Relaxed point defects in NaK3Sn4O6 (R3)

Each is one defect in a periodic cell, named by the atoms that it adds and removes. Nearby atoms may have rearranged, and its site needn't be the most stable one. Unless it was free, the lattice is the bulk crystal's, which may come from another functional.

O in place of one K atom (K11Na4O25Sn16, charge -2, atomic moments summing to 0.7 μB), loosely relaxed in r2SCAN+rVV10:
56
Lattice="11.5171 0 0 5.7586 -9.9741 0 5.7586 -3.3247 -9.4286" pbc="T T T"
Sn 14.352 -8.303 -9.378
Sn 11.453 -3.417 -9.408
Sn 8.624 -8.291 -9.337
O 11.595 -11.668 -8.482
O 15.654 -4.114 -8.364
O 10.174 -9.12 -8.321
O 7.135 -4.372 -8.299
K 14.315 -11.808 -8.193
K 20.23 -11.57 -8.217
Na 11.499 -6.923 -8.132
O 14.11 -6.684 -8.127
K 17.134 -6.644 -8.138
O 10.205 -4.501 -8.149
Sn 11.484 -10.038 -7.052
Sn 17.293 -9.961 -7.094
Sn 8.583 -5.089 -6.992
Sn 14.377 -4.981 -7.017
Na 5.724 -3.322 -6.343
O 15.687 -10.776 -6.069
O 11.667 -8.198 -6.093
O 18.625 -11.047 -5.977
O 17.229 -8.321 -5.893
O 10.253 -11.186 -5.845
K 14.396 -8.261 -5.822
O 15.953 -5.578 -5.8
O 8.41 -3.395 -5.786
K 11.354 -3.321 -5.815
Sn 14.362 -11.605 -4.739
Sn 20.112 -11.623 -4.694
Sn 5.788 -6.7 -4.677
Sn 11.401 -6.618 -4.747
Na 17.289 -9.965 -3.986
K 11.343 -9.828 -3.592
O 12.914 -7.493 -3.614
K 14.376 -5.092 -3.49
K 8.752 -4.892 -3.46
O 11.699 -4.808 -3.488
O 8.404 -10.01 -3.442
O 15.938 -7.614 -3.391
O 10.039 -7.3 -3.366
O 10.141 -2.174 -3.439
Sn 5.713 -3.344 -2.368
Sn 8.588 -8.293 -2.344
Sn 14.285 -8.249 -2.32
Sn 11.517 -3.21 -2.277
Na 11.571 -6.46 -1.674
O 5.85 -1.544 -1.409
O 4.136 -4.069 -1.273
O 7.155 -4.307 -1.247
K 5.635 -6.622 -1.137
O 13.999 -6.627 -1.074
K 8.57 -1.783 -1.132
K 2.957 -1.603 -1.121
O 9.989 -9.044 -0.996
O 10.174 -4.225 -1.041
Sn 11.486 -0.109 -0.068

O in place of one Na atom (K12Na3O25Sn16, charge +1), loosely relaxed in r2SCAN+rVV10:
56
Lattice="11.5171 0 0 5.7586 -9.9741 0 5.7586 -3.3247 -9.4286" pbc="T T T"
Sn 14.352 -8.23 -9.331
Na 11.273 -6.649 -8.834
K 14.418 -11.749 -8.55
K 20.214 -11.543 -8.421
O 10.163 -4.414 -8.387
O 11.808 -11.244 -8.314
O 10.005 -8.843 -8.298
O 14.385 -6.508 -8.234
K 17.155 -6.349 -8.207
O 7.198 -3.962 -7.763
O 15.818 -3.822 -7.791
Sn 17.224 -10.056 -7.247
Sn 11.431 -9.644 -7.101
Sn 8.71 -5.191 -7.146
Sn 5.785 -2.756 -6.996
Sn 14.394 -4.997 -6.864
O 15.578 -10.873 -6.195
O 10.19 -11.19 -6.128
O 18.654 -11.032 -6.119
O 17.297 -8.412 -6.056
K 11.636 -3.435 -6.096
K 8.512 -8.498 -5.966
K 14.488 -8.324 -5.902
O 15.793 -5.852 -5.669
O 9.194 -4.04 -5.556
O 6.918 -1.952 -5.448
Sn 8.828 -2.182 -5.074
Sn 11.479 -6.595 -4.852
Sn 14.346 -1.78 -4.845
Sn 17.265 -6.84 -4.707
Na 17.194 -10.018 -4.083
O 9.913 -7.47 -3.852
O 12.912 -7.633 -3.783
K 11.437 -10.041 -3.706
O 8.454 -10.093 -3.644
O 11.622 -4.951 -3.571
K 14.368 -5.125 -3.507
O 16.015 -7.917 -3.443
O 9.866 -2.101 -3.387
K 8.62 -5.138 -3.3
Sn 8.671 -8.38 -2.521
Sn 14.27 -8.368 -2.441
Sn 5.729 -3.415 -2.436
Sn 11.367 -3.312 -2.417
Na 11.547 -6.649 -1.702
O 5.899 -1.615 -1.488
O 10.238 -8.938 -1.288
O 4.075 -3.964 -1.316
K 5.587 -6.708 -1.168
O 14.114 -6.689 -1.235
K 2.846 -1.532 -1.219
O 7.041 -4.325 -1.111
O 10.137 -4.318 -1.141
K 8.66 -1.683 -1.038
Sn 5.776 -0.08 -0.153
Sn 14.243 -4.939 -0.131

O in place of one Na atom (K12Na3O25Sn16, charge -1), loosely relaxed in r2SCAN+rVV10:
56
Lattice="11.5171 0 0 5.7586 -9.9741 0 5.7586 -3.3247 -9.4286" pbc="T T T"
Sn 14.364 -8.311 -9.41
Na 11.495 -6.722 -8.748
O 11.47 -11.44 -8.527
K 14.403 -11.788 -8.316
K 20.177 -11.489 -8.321
O 10.227 -8.779 -8.301
K 17.139 -6.575 -8.256
O 10.266 -4.546 -8.293
O 14.161 -6.619 -8.244
O 7.251 -4.287 -8.244
O 15.692 -4.026 -8.117
Sn 5.827 -3.143 -7.457
Sn 17.168 -10.041 -7.181
Sn 11.517 -9.916 -7.071
Sn 8.748 -5.131 -7.03
Sn 14.306 -5.045 -6.958
O 15.571 -10.774 -6.099
O 17.3 -8.309 -6.091
O 18.557 -10.996 -6.011
O 9.91 -10.623 -6.001
O 6.594 -2.115 -5.994
K 8.535 -8.399 -5.93
K 14.458 -8.314 -5.882
O 15.818 -5.761 -5.784
K 11.505 -3.336 -5.848
O 8.958 -3.623 -5.717
Sn 20.106 -11.576 -4.791
Sn 11.517 -6.679 -4.781
Sn 8.559 -1.844 -4.78
Sn 17.258 -6.772 -4.74
Na 17.147 -10.106 -4.08
O 12.933 -7.702 -3.69
O 9.947 -7.456 -3.703
K 11.419 -10.044 -3.641
O 11.687 -5.015 -3.582
O 8.248 -10.01 -3.473
O 15.986 -7.807 -3.467
K 14.426 -5.109 -3.506
K 8.763 -4.97 -3.447
O 10.318 -2.228 -3.434
Sn 5.774 -3.353 -2.463
Sn 8.643 -8.32 -2.384
Sn 14.337 -8.346 -2.346
Sn 11.585 -3.374 -2.349
Na 11.567 -6.62 -1.64
O 4.141 -3.992 -1.355
O 5.982 -1.609 -1.4
O 7.151 -4.347 -1.271
K 5.601 -6.622 -1.197
O 14.125 -6.637 -1.188
K 8.767 -1.754 -1.153
O 10.167 -9.009 -1.147
O 10.219 -4.361 -1.109
K 2.898 -1.545 -1.15
Sn 2.868 -4.918 -0.037
Sn 5.797 -0.104 -0.045

O in place of one Na atom (K12Na3O25Sn16, charge -3), loosely relaxed in r2SCAN+rVV10:
56
Lattice="11.5171 0 0 5.7586 -9.9741 0 5.7586 -3.3247 -9.4286" pbc="T T T"
Sn 8.739 -8.26 -9.401
Sn 11.59 -3.39 -9.395
Sn 17.257 -3.331 -9.418
Na 11.724 -6.65 -8.609
O 15.677 -4.204 -8.462
O 11.561 -11.511 -8.426
O 7.276 -4.29 -8.432
O 14.267 -6.932 -8.304
K 14.404 -11.791 -8.184
O 10.369 -8.747 -8.206
K 17.1 -6.588 -8.225
O 10.266 -4.479 -8.232
K 20.302 -11.634 -8.056
Sn 11.606 -9.984 -7.063
Sn 17.37 -9.966 -7.057
Sn 8.633 -4.99 -7.069
Sn 14.292 -4.978 -7.09
O 15.734 -10.658 -6.009
O 17.463 -8.201 -6.035
K 14.485 -8.257 -5.904
O 15.704 -5.884 -5.854
K 11.571 -3.254 -5.896
O 14.309 -3.3 -5.891
O 18.701 -10.826 -5.795
O 10.146 -10.593 -5.795
K 8.659 -8.383 -5.767
O 8.791 -3.358 -5.849
Sn 11.555 -6.652 -4.76
Sn 17.232 -6.627 -4.756
Sn 8.731 -1.669 -4.717
Sn 3.002 -1.685 -4.647
Na 17.459 -9.916 -3.901
O 11.719 -4.901 -3.719
O 12.966 -7.613 -3.593
O 10.008 -7.3 -3.557
K 14.443 -5.007 -3.617
K 8.784 -4.882 -3.569
K 11.359 -9.881 -3.471
O 16.039 -7.736 -3.437
O 10.259 -2.238 -3.418
O 8.223 -9.725 -3.343
Sn 5.782 -3.311 -2.473
Sn 11.623 -3.372 -2.362
Sn 14.414 -8.317 -2.307
Sn 8.635 -8.133 -2.236
Na 11.525 -6.67 -1.598
O 7.231 -4.356 -1.406
O 4.212 -4.071 -1.363
O 5.956 -1.601 -1.322
K 5.652 -6.582 -1.175
O 10.313 -4.472 -1.198
K 3.018 -1.512 -1.223
O 14.244 -6.682 -1.053
K 8.676 -1.908 -1.14
O 10.21 -8.901 -1.036
Sn 8.663 -5.16 -0.104

O in place of one Na atom (K12Na3O25Sn16, charge -2, atomic moments summing to 0.7 μB), loosely relaxed in r2SCAN+rVV10:
56
Lattice="11.5171 0 0 5.7586 -9.9741 0 5.7586 -3.3247 -9.4286" pbc="T T T"
Sn 8.735 -8.273 -9.411
Sn 11.592 -3.389 -9.4
Na 11.635 -6.646 -8.648
O 15.718 -4.2 -8.472
O 11.571 -11.51 -8.435
O 7.299 -4.281 -8.442
K 14.41 -11.773 -8.184
O 10.357 -8.753 -8.207
O 14.145 -6.819 -8.244
K 17.172 -6.59 -8.229
O 10.282 -4.475 -8.222
K 20.297 -11.639 -8.087
Sn 11.593 -9.987 -7.072
Sn 17.347 -9.962 -7.073
Sn 8.639 -4.988 -7.066
Sn 14.402 -4.985 -7.104
O 15.726 -10.657 -6.014
O 17.48 -8.207 -6.041
K 14.48 -8.267 -5.885
O 15.723 -5.905 -5.855
K 11.538 -3.266 -5.879
O 18.687 -10.837 -5.826
O 10.124 -10.62 -5.814
K 8.673 -8.374 -5.806
O 8.785 -3.36 -5.846
O 14.224 -3.386 -5.817
Sn 8.716 -11.611 -4.676
Sn 17.248 -6.651 -4.747
Sn 11.569 -6.641 -4.742
Sn 8.721 -1.667 -4.72
Na 17.431 -9.937 -3.904
O 11.688 -4.918 -3.654
O 12.973 -7.613 -3.588
O 10.017 -7.33 -3.577
K 14.438 -5.028 -3.592
K 8.786 -4.888 -3.559
K 11.39 -9.896 -3.491
O 8.281 -9.822 -3.356
O 16.045 -7.755 -3.443
O 10.257 -2.225 -3.424
Sn 5.781 -3.304 -2.474
Sn 11.609 -3.348 -2.35
Sn 14.419 -8.331 -2.308
Sn 8.672 -8.182 -2.26
Na 11.533 -6.647 -1.589
O 7.231 -4.324 -1.396
O 4.221 -4.069 -1.357
O 5.947 -1.596 -1.327
K 5.664 -6.581 -1.182
K 8.674 -1.85 -1.168
K 3.032 -1.549 -1.209
O 14.263 -6.694 -1.057
O 10.289 -4.399 -1.139
O 10.223 -8.9 -1.045
Sn 8.635 -5.071 -0.072
Sn 5.78 -9.968 -0.009

O in place of one Sn atom (K12Na4O25Sn15, charge -2), loosely relaxed in r2SCAN+rVV10:
56
Lattice="11.5171 0 0 5.7586 -9.9741 0 5.7586 -3.3247 -9.4286" pbc="T T T"
Sn 11.534 -13.285 -9.406
Sn 20.07 -8.365 -9.356
Sn 17.277 -13.129 -9.325
Sn 14.467 -8.417 -9.257
O 15.661 -4.069 -8.436
O 7.172 -4.358 -8.319
O 11.681 -11.662 -8.154
K 14.355 -11.752 -8.127
K 20.19 -11.609 -8.119
O 9.969 -9.223 -8.093
K 17.219 -6.624 -8.132
O 10.106 -4 -8.074
O 14.544 -6.738 -8.038
Sn 8.696 -5.072 -7.129
Sn 17.142 -9.994 -6.959
Sn 14.499 -4.995 -7.037
Sn 11.425 -10.036 -6.948
Na 5.845 -3.224 -5.987
O 17.323 -8.272 -5.857
K 11.5 -3.414 -5.856
O 18.548 -10.964 -5.812
O 15.477 -10.629 -5.758
K 8.572 -8.497 -5.818
K 14.409 -8.195 -5.784
O 10.101 -11.094 -5.72
O 16.083 -5.405 -5.71
O 8.524 -3.56 -5.734
Sn 11.456 -6.674 -4.714
Sn 5.792 -6.646 -4.597
Sn 8.767 -1.956 -4.609
Sn 14.273 -1.7 -4.558
Na 17.226 -9.968 -3.772
O 7.066 -2.066 -3.775
O 9.853 -7.415 -3.67
O 12.868 -7.67 -3.598
O 11.614 -4.929 -3.617
K 14.376 -5.165 -3.467
K 11.31 -9.96 -3.411
O 15.907 -7.555 -3.388
K 8.705 -4.97 -3.367
O 8.359 -10.027 -3.337
O 10.254 -2.228 -3.303
Sn 8.582 -8.261 -2.274
Sn 14.317 -8.343 -2.296
Sn 11.597 -3.439 -2.213
Na 5.831 -3.271 -1.967
Na 11.5 -6.691 -1.459
O 3.952 -4.255 -1.324
O 7.427 -4.513 -1.202
O 5.791 -1.28 -1.191
K 8.385 -1.917 -1.114
K 3.149 -1.674 -1.081
O 10.14 -8.632 -0.995
O 13.925 -6.808 -1.006
K 5.618 -6.443 -1.023
O 10.394 -4.562 -0.996

O in place of one Sn atom (K12Na4O25Sn15, charge -4), loosely relaxed in r2SCAN+rVV10:
56
Lattice="11.5171 0 0 5.7586 -9.9741 0 5.7586 -3.3247 -9.4286" pbc="T T T"
Sn 20.041 -8.302 -9.377
Sn 17.302 -13.119 -9.232
Sn 14.564 -8.461 -9.203
O 11.652 -11.564 -8.367
O 7.185 -4.326 -8.407
O 15.657 -4.085 -8.384
K 14.367 -11.741 -8.081
K 20.223 -11.604 -8.136
O 9.892 -9.191 -8.072
K 17.241 -6.582 -8.122
O 10.096 -4.074 -8.089
O 14.555 -6.776 -7.97
Sn 17.368 -9.925 -7.127
Sn 11.429 -10.032 -7.03
Sn 14.478 -5.02 -6.987
Sn 8.611 -4.945 -7.032
O 15.841 -10.693 -6.113
O 17.416 -8.2 -5.905
O 10.209 -11.156 -5.773
O 18.713 -10.886 -5.813
K 8.622 -8.448 -5.783
K 14.463 -8.388 -5.774
O 8.482 -3.323 -5.823
K 11.284 -3.172 -5.768
O 16.062 -5.423 -5.667
Na 5.781 -3.299 -5.663
Sn 11.445 -6.63 -4.702
Sn 5.774 -6.683 -4.565
Sn 14.361 -1.705 -4.584
Sn 8.331 -1.708 -4.529
Na 16.883 -10.094 -4.066
O 6.809 -2.734 -3.72
O 12.851 -7.675 -3.612
O 9.844 -7.31 -3.605
O 11.644 -4.9 -3.613
K 14.366 -5.158 -3.457
K 11.42 -10.099 -3.405
O 15.861 -7.676 -3.424
K 8.599 -4.81 -3.386
O 8.675 -10.056 -3.331
O 10.045 -2.285 -3.331
Sn 14.264 -8.351 -2.263
Sn 8.649 -8.297 -2.253
Sn 11.507 -3.327 -2.287
Na 5.867 -3.314 -1.819
Na 11.497 -6.608 -1.475
O 3.992 -4.276 -1.334
K 5.581 -6.474 -1.065
O 7.428 -4.62 -1.065
K 8.433 -2.001 -1.061
K 3.217 -1.691 -1.061
O 5.912 -1.258 -1.114
O 10.23 -8.612 -0.975
O 13.902 -6.734 -1.045
O 10.413 -4.473 -0.975
Sn 17.25 -9.974 -0.019

O in place of one Sn atom (K12Na4O25Sn15, charge -3, atomic moments summing to 0.7 μB), loosely relaxed in r2SCAN+rVV10:
56
Lattice="11.5171 0 0 5.7586 -9.9741 0 5.7586 -3.3247 -9.4286" pbc="T T T"
Sn 17.297 -13.104 -9.268
Sn 20.06 -8.347 -9.345
Sn 14.535 -8.441 -9.211
O 11.664 -11.584 -8.362
O 7.197 -4.346 -8.432
O 15.664 -4.089 -8.416
K 14.362 -11.752 -8.122
K 20.213 -11.617 -8.129
O 9.939 -9.205 -8.054
K 17.232 -6.592 -8.132
O 10.109 -4.047 -8.093
O 14.545 -6.755 -7.986
Sn 8.633 -4.977 -7.084
Sn 11.443 -10.08 -7.002
Sn 17.24 -9.965 -7.031
Sn 14.485 -4.994 -7.006
O 15.691 -10.712 -5.894
O 17.352 -8.229 -5.894
O 10.185 -11.191 -5.766
O 18.656 -10.893 -5.822
K 8.601 -8.46 -5.793
K 14.42 -8.294 -5.773
O 8.476 -3.372 -5.833
K 11.355 -3.257 -5.799
O 16.067 -5.408 -5.672
Na 5.832 -3.285 -5.642
Sn 11.444 -6.638 -4.705
Sn 5.774 -6.673 -4.577
Sn 8.516 -1.761 -4.604
Sn 14.323 -1.707 -4.583
Na 16.984 -10.037 -3.919
O 6.923 -2.568 -3.704
O 12.845 -7.669 -3.595
O 9.836 -7.317 -3.628
O 11.636 -4.899 -3.618
K 11.415 -10.081 -3.427
O 8.63 -10.045 -3.358
O 15.869 -7.64 -3.416
K 14.362 -5.158 -3.446
K 8.619 -4.838 -3.392
O 10.093 -2.263 -3.351
Sn 14.275 -8.356 -2.278
Sn 8.626 -8.286 -2.273
Sn 11.529 -3.346 -2.274
Na 5.859 -3.291 -1.829
Na 11.49 -6.628 -1.479
O 3.965 -4.259 -1.306
K 5.595 -6.476 -1.057
O 7.424 -4.603 -1.104
K 8.42 -1.979 -1.089
K 3.206 -1.675 -1.081
O 5.891 -1.244 -1.144
O 10.201 -8.606 -0.991
O 13.925 -6.777 -1.021
O 10.395 -4.482 -0.992
Sn 17.26 -9.981 -0.037

K in place of one O atom (K13Na4O23Sn16, charge +1), loosely relaxed in r2SCAN+rVV10:
56
Lattice="11.5171 0 0 5.7586 -9.9741 0 5.7586 -3.3247 -9.4286" pbc="T T T"
Sn 14.479 -8.387 -9.426
Sn 11.64 -3.343 -9.425
Sn 5.82 -3.361 -9.331
K 20.06 -11.334 -8.658
Na 11.594 -6.658 -8.667
O 15.722 -4.16 -8.297
K 14.473 -11.752 -8.244
O 10.171 -8.958 -8.186
O 14.158 -6.799 -8.165
K 17.279 -6.648 -8.159
O 7.297 -4.225 -8.176
O 11.426 -11.664 -8.135
O 10.386 -4.351 -8.144
Sn 17.447 -10.045 -7.115
Sn 11.566 -9.926 -7.025
Sn 14.405 -5.17 -7.027
Sn 8.839 -4.947 -6.952
Na 15.473 -2.487 -6.84
O 18.986 -11.093 -6.155
O 15.889 -10.874 -6.085
K 14.623 -8.412 -5.885
O 17.5 -8.404 -5.91
K 11.675 -3.32 -5.851
K 8.729 -8.389 -5.846
O 15.938 -5.802 -5.791
K 6.088 -3.542 -5.788
O 10.302 -10.762 -5.573
Sn 11.58 -6.636 -4.792
Sn 8.877 -1.87 -4.786
Sn 5.871 -6.779 -4.688
Sn 8.63 -11.462 -4.485
Na 17.237 -9.922 -3.753
O 13.072 -7.619 -3.801
O 10.077 -7.419 -3.603
O 11.739 -4.952 -3.612
K 14.517 -5.071 -3.518
K 11.585 -9.899 -3.421
O 8.146 -9.832 -3.407
O 16.131 -7.758 -3.402
K 8.871 -4.973 -3.404
O 10.404 -2.198 -3.422
Sn 14.413 -8.278 -2.421
Sn 8.712 -8.201 -2.282
Sn 11.694 -3.364 -2.314
Sn 5.869 -3.328 -2.348
Na 11.641 -6.544 -1.661
O 14.155 -6.53 -1.262
O 7.26 -4.377 -1.262
O 4.288 -4.005 -1.246
K 8.77 -1.82 -1.158
O 6.024 -1.637 -1.225
O 10.196 -9.013 -1.096
K 5.662 -6.614 -1.087
O 10.317 -4.32 -1.087
K 3.058 -1.532 -1.04
Sn 2.927 -4.863 -0.005

K in place of one O atom (K13Na4O23Sn16, charge +3), loosely relaxed in r2SCAN+rVV10:
56
Lattice="11.5171 0 0 5.7586 -9.9741 0 5.7586 -3.3247 -9.4286" pbc="T T T"
Sn 5.828 -3.36 -9.331
Na 11.745 -6.803 -8.749
O 15.671 -4.095 -8.363
K 14.539 -11.788 -8.272
K 20.148 -11.481 -8.263
O 10.346 -4.556 -8.296
O 7.323 -4.446 -8.279
O 10.29 -9.013 -8.232
O 14.179 -6.777 -8.213
K 17.1 -6.638 -8.202
O 11.752 -11.849 -7.908
Sn 8.827 -5.561 -7.477
Sn 17.236 -9.915 -7.059
Sn 14.271 -5.067 -7.142
Sn 11.559 -10.021 -6.955
Na 4.566 -3.074 -6.376
O 18.648 -10.924 -5.995
O 15.642 -10.756 -5.948
K 14.488 -8.158 -5.901
O 17.389 -8.229 -5.915
K 11.419 -3.271 -5.876
K 8.672 -8.473 -5.808
O 15.858 -5.506 -5.83
K 7.052 -3.38 -5.819
O 10.115 -10.893 -5.741
Sn 11.569 -6.636 -4.765
Sn 5.783 -6.539 -4.755
Sn 20.008 -11.535 -4.607
Sn 14.656 -11.086 -4.234
Na 17.527 -9.562 -3.783
O 11.672 -4.884 -3.693
O 13.003 -7.609 -3.646
O 10.023 -7.378 -3.63
K 11.39 -9.874 -3.495
K 14.426 -5.051 -3.517
O 8.297 -9.881 -3.431
O 16.081 -7.557 -3.419
K 8.881 -4.938 -3.439
O 10.256 -2.288 -3.388
Sn 5.881 -3.355 -2.456
Sn 14.445 -8.212 -2.362
Sn 8.72 -8.213 -2.294
Sn 11.648 -3.412 -2.29
Na 11.59 -6.667 -1.563
O 6.034 -1.61 -1.41
O 7.255 -4.361 -1.308
O 4.31 -4.072 -1.347
K 3.066 -1.54 -1.283
O 10.232 -8.975 -1.097
K 5.746 -6.65 -1.106
O 14.102 -6.603 -1.074
O 10.301 -4.437 -1.102
K 8.739 -1.89 -1.062
Sn 5.89 -0.093 -0.067
Sn 8.68 -5.1 -0.015
Sn 3.053 -4.914 -0.002

K in place of one O atom (K13Na4O23Sn16, charge -1), loosely relaxed in r2SCAN+rVV10:
56
Lattice="11.5171 0 0 5.7586 -9.9741 0 5.7586 -3.3247 -9.4286" pbc="T T T"
Sn 8.664 -8.255 -9.358
Sn 5.888 -3.409 -9.299
Na 11.634 -6.923 -8.803
K 20.199 -11.474 -8.373
O 10.232 -9.177 -8.266
O 7.348 -4.501 -8.31
O 15.701 -4.172 -8.338
K 14.495 -11.846 -8.184
O 14.096 -6.802 -8.175
K 17.207 -6.654 -8.167
O 10.368 -3.997 -8.143
O 11.7 -11.885 -7.863
Sn 9.13 -5.482 -7.389
Sn 17.26 -9.936 -7.131
Sn 14.283 -5.098 -7.111
Sn 11.555 -10.024 -6.972
Na 4.513 -2.983 -6.398
O 18.728 -10.935 -6.086
O 15.722 -10.771 -6.082
K 8.647 -8.427 -5.868
O 17.41 -8.256 -5.94
K 14.507 -8.252 -5.825
O 15.858 -5.58 -5.789
K 6.872 -3.715 -5.835
K 11.354 -3.199 -5.786
O 10.138 -10.837 -5.662
Sn 11.519 -6.578 -4.78
Sn 5.762 -6.656 -4.682
Sn 19.983 -11.504 -4.589
Sn 14.595 -11.306 -4.399
Na 17.282 -9.783 -3.734
O 9.973 -7.386 -3.679
O 12.951 -7.562 -3.649
O 11.65 -4.867 -3.607
K 11.459 -9.882 -3.487
K 14.405 -5.132 -3.453
K 8.869 -4.863 -3.463
O 8.201 -9.864 -3.411
O 16.038 -7.671 -3.419
O 10.545 -1.948 -3.263
Sn 14.374 -8.399 -2.37
Sn 5.79 -3.369 -2.424
Sn 8.7 -8.189 -2.296
Sn 11.702 -3.31 -2.257
Na 11.751 -6.619 -1.628
O 7.203 -4.384 -1.294
O 4.257 -4.122 -1.296
O 5.923 -1.646 -1.308
O 10.26 -8.909 -1.15
O 14.163 -6.617 -1.178
K 3.105 -1.554 -1.158
K 5.607 -6.683 -1.124
O 10.233 -4.239 -1.097
K 8.702 -1.805 -1.139
Sn 11.703 -9.962 -0.073
Sn 8.685 -5.067 -0.029

K in place of one O atom (K13Na4O23Sn16, charge +2, atomic moments summing to 0.5 μB), loosely relaxed in r2SCAN+rVV10:
56
Lattice="11.5171 0 0 5.7586 -9.9741 0 5.7586 -3.3247 -9.4286" pbc="T T T"
Sn 5.816 -3.37 -9.353
Na 11.681 -6.705 -8.701
K 20.028 -11.333 -8.649
O 15.741 -4.164 -8.297
K 14.466 -11.763 -8.221
O 10.173 -8.971 -8.18
O 14.171 -6.792 -8.18
K 17.214 -6.679 -8.163
O 10.367 -4.446 -8.173
O 7.308 -4.277 -8.198
O 11.476 -11.686 -8.137
Sn 17.435 -10.032 -7.088
Sn 8.814 -5.13 -7.106
Sn 11.571 -9.94 -7.025
Sn 14.407 -5.163 -7.032
Na 15.494 -2.486 -6.861
O 18.965 -11.095 -6.154
O 15.86 -10.882 -6.056
K 14.619 -8.355 -5.903
O 17.504 -8.399 -5.884
K 11.623 -3.323 -5.868
K 8.734 -8.431 -5.811
O 15.934 -5.795 -5.792
K 6.135 -3.548 -5.809
O 10.311 -10.784 -5.58
Sn 11.568 -6.619 -4.783
Sn 5.857 -6.763 -4.676
Sn 8.9 -1.708 -4.65
Sn 8.627 -11.472 -4.503
O 13.075 -7.602 -3.818
Na 17.321 -9.859 -3.674
O 10.088 -7.399 -3.566
O 11.723 -4.91 -3.637
K 14.51 -5.053 -3.524
K 11.543 -9.865 -3.421
O 8.187 -9.833 -3.416
O 16.124 -7.747 -3.385
K 8.865 -4.959 -3.42
O 10.42 -2.149 -3.38
Sn 14.395 -8.237 -2.417
Sn 5.873 -3.334 -2.367
Sn 8.711 -8.201 -2.273
Sn 11.701 -3.372 -2.29
Na 11.601 -6.518 -1.639
O 7.261 -4.372 -1.266
O 4.302 -4.004 -1.25
O 6.046 -1.622 -1.275
O 14.112 -6.497 -1.246
O 10.166 -9.037 -1.07
K 5.672 -6.617 -1.082
O 10.314 -4.344 -1.099
K 8.764 -1.837 -1.106
K 3.059 -1.527 -1.126
Sn 8.715 -5.073 -0.005
Sn 2.958 -4.852 0
Sn 5.864 -0.046 -0.007

K in place of one Sn atom (K13Na4O24Sn15, charge -1), loosely relaxed in r2SCAN+rVV10:
56
Lattice="11.5171 0 0 5.7586 -9.9741 0 5.7586 -3.3247 -9.4286" pbc="T T T"
Sn 17.309 -13.214 -9.37
Sn 14.449 -8.376 -9.355
Sn 20.067 -8.329 -9.358
Na 11.522 -6.649 -9.302
O 7.16 -4.309 -8.358
O 15.722 -4.049 -8.367
O 11.658 -11.604 -8.35
K 14.404 -11.739 -8.183
K 20.243 -11.57 -8.193
K 17.182 -6.61 -8.183
O 10.055 -9.09 -8.09
O 14.375 -6.695 -8.104
O 10.138 -4.139 -8.1
Sn 17.276 -9.971 -7.073
Sn 11.511 -10.043 -7.026
Sn 14.444 -4.97 -7.039
Sn 8.602 -4.941 -7.028
Na 5.757 -3.329 -6.493
O 18.728 -10.926 -5.939
O 15.725 -10.736 -5.921
O 17.389 -8.246 -5.925
K 8.641 -8.419 -5.839
K 14.493 -8.248 -5.842
K 11.424 -3.276 -5.833
O 10.303 -11.176 -5.717
O 16.031 -5.439 -5.728
O 8.236 -3.335 -5.728
Sn 11.519 -6.643 -4.754
Sn 14.394 -11.603 -4.632
Sn 5.802 -6.654 -4.644
Sn 14.359 -1.686 -4.63
Na 17.279 -9.966 -3.916
O 12.937 -7.659 -3.654
O 9.935 -7.376 -3.655
O 11.672 -4.923 -3.64
O 8.443 -9.994 -3.428
K 11.375 -9.874 -3.427
O 15.956 -7.625 -3.427
K 14.379 -5.159 -3.426
K 8.801 -4.909 -3.427
O 10.174 -2.299 -3.412
K 5.76 -3.32 -2.977
Sn 8.634 -8.255 -2.32
Sn 14.35 -8.331 -2.308
Sn 11.579 -3.364 -2.307
Na 11.517 -6.643 -1.497
O 7.338 -4.392 -1.225
O 4.055 -4.167 -1.213
O 5.889 -1.422 -1.228
O 10.195 -8.745 -1.065
O 13.998 -6.729 -1.074
K 5.623 -6.484 -1.1
O 10.356 -4.458 -1.059
K 8.56 -1.865 -1.108
K 3.098 -1.624 -1.109
Sn 17.278 -9.97 -0.08

Na in place of one O atom (K12Na5O23Sn16, charge +1), loosely relaxed in r2SCAN+rVV10:
56
Lattice="11.5171 0 0 5.7586 -9.9741 0 5.7586 -3.3247 -9.4286" pbc="T T T"
Sn 17.288 -13.213 -9.373
Sn 14.417 -8.272 -9.362
Na 11.462 -6.56 -8.519
O 7.162 -4.115 -8.518
O 15.763 -3.931 -8.377
K 14.414 -11.678 -8.322
K 20.193 -11.502 -8.287
O 10.126 -8.756 -8.191
O 14.287 -6.602 -8.162
K 17.178 -6.54 -8.247
O 10.158 -4.188 -8.12
Sn 17.268 -10.024 -7.18
Sn 11.534 -9.858 -7.202
Sn 8.496 -4.868 -7.134
Sn 14.497 -4.903 -7.047
Na 5.798 -2.803 -7.025
O 15.698 -10.779 -6.067
O 17.373 -8.293 -6.09
O 10.289 -11.057 -5.991
O 18.696 -10.966 -6.012
K 8.644 -8.413 -5.909
K 14.494 -8.227 -5.88
O 8.007 -3.267 -5.856
K 11.429 -3.294 -5.851
O 16.046 -5.539 -5.762
Na 5.995 -3.979 -4.983
Sn 8.677 -11.643 -4.781
Sn 11.524 -6.657 -4.8
Sn 14.346 -11.558 -4.737
Sn 17.305 -6.853 -4.689
Na 17.268 -10.107 -4.008
O 9.937 -7.36 -3.697
O 11.663 -4.931 -3.654
O 12.924 -7.622 -3.642
O 8.493 -10.003 -3.549
K 11.391 -9.911 -3.522
O 15.962 -7.842 -3.506
K 14.384 -5.121 -3.507
K 8.786 -4.904 -3.461
O 10.085 -2.349 -3.544
Sn 8.649 -8.296 -2.411
Sn 11.517 -3.304 -2.38
Sn 14.329 -8.34 -2.336
Sn 5.765 -3.245 -2.228
Na 11.487 -6.608 -1.673
O 4.128 -3.992 -1.288
O 14.234 -6.645 -1.155
K 5.597 -6.515 -1.24
O 7.171 -4.282 -1.179
K 2.979 -1.523 -1.204
O 10.205 -8.865 -1.148
O 10.233 -4.326 -1.118
K 8.636 -1.782 -1.133
O 5.884 -1.569 -1.128
Sn 17.216 -9.955 -0.328
Sn 14.326 -4.926 -0.038
